Relaxed structures: V15Al

One point defect at a time was put into V15Al: V vacancy (site 1 of 4); V vacancy (site 3 of 4). The perfect cell has 32 atoms. Its lattice was held, and the atoms relaxed.

V15Al (Pm-3m), relaxed in r2SCAN+rVV10:
{"group": "Pm-3m", "cell": {"a": 5.969}, "sites": [["Al", "1b", 0.5, 0.5, 0.5], ["V", "1a", 0, 0, 0], ["V", "3c", 0, 0.5, 0.5], ["V", "3d", 0, 0, 0.5], ["V", "8g", 0.244, 0.244, 0.244]]}

A neutral V vacancy (site 1 of 4) in V15Al (Pm-3m), 32-atom cell, relaxed in r2SCAN:
{"group": "Fm-3m", "cell": {"a": 11.968}, "sites": [["Al", "8c", 0.25, 0.25, 0.25], ["V", "4b", 0, 0, 0.5], ["V", "24d", 0, 0.25, 0.25], ["V", "24e", 0, 0, 0.2571], ["V", "32f", 0.1168, 0.1168, 0.1168], ["V", "32f", 0.1234, 0.1234, 0.3766]]}

A neutral V vacancy (site 1 of 4) in V15Al (Pm-3m), 32-atom cell, relaxed in PBEsol:
{"group": "Fm-3m", "cell": {"a": 11.873}, "sites": [["Al", "8c", 0.25, 0.25, 0.25], ["V", "4b", 0, 0, 0.5], ["V", "24d", 0, 0.25, 0.25], ["V", "24e", 0, 0, 0.2566], ["V", "32f", 0.1173, 0.1173, 0.1173], ["V", "32f", 0.1234, 0.1234, 0.3766]]}

A neutral V vacancy (site 1 of 4) in V15Al (Pm-3m), 32-atom cell, relaxed in r2SCAN+rVV10:
{"group": "Fm-3m", "cell": {"a": 11.938}, "sites": [["Al", "8c", 0.25, 0.25, 0.25], ["V", "4b", 0, 0, 0.5], ["V", "24d", 0, 0.25, 0.25], ["V", "24e", 0, 0, 0.2572], ["V", "32f", 0.1167, 0.1167, 0.1167], ["V", "32f", 0.1234, 0.1234, 0.3766]]}

A neutral V vacancy (site 3 of 4) in V15Al (Pm-3m), 32-atom cell, relaxed in r2SCAN:
{"group": "I4/mmm", "cell": {"a": 8.463, "c": 11.968}, "sites": [["Al", "4c", 0, 0.5, 0], ["V", "2b", 0, 0, 0.5], ["V", "4d", 0, 0.5, 0.25], ["V", "4e", 0, 0, 0.2542], ["V", "8f", 0.25, 0.25, 0.25], ["V", "8h", 0.2407, 0.2407, 0.5], ["V", "16n", 0, 0.2313, 0.1192], ["V", "16n", 0, 0.2475, 0.3686]]}

A neutral V vacancy (site 3 of 4) in V15Al (Pm-3m), 32-atom cell, relaxed in PBEsol:
{"group": "I4/mmm", "cell": {"a": 8.396, "c": 11.873}, "sites": [["Al", "4c", 0, 0.5, 0], ["V", "2b", 0, 0, 0.5], ["V", "4d", 0, 0.5, 0.25], ["V", "4e", 0, 0, 0.2536], ["V", "8f", 0.25, 0.25, 0.25], ["V", "8h", 0.2417, 0.2417, 0.5], ["V", "16n", 0, 0.2322, 0.1197], ["V", "16n", 0, 0.2477, 0.3687]]}

A neutral V vacancy (site 3 of 4) in V15Al (Pm-3m), 32-atom cell, relaxed in r2SCAN+rVV10:
{"group": "I4/mmm", "cell": {"a": 8.441, "c": 11.938}, "sites": [["Al", "4c", 0, 0.5, 0], ["V", "2b", 0, 0, 0.5], ["V", "4d", 0, 0.5, 0.25], ["V", "4e", 0, 0, 0.254], ["V", "8f", 0.25, 0.25, 0.25], ["V", "8h", 0.2405, 0.2405, 0.5], ["V", "16n", 0, 0.231, 0.1189], ["V", "16n", 0, 0.2476, 0.3685]]}
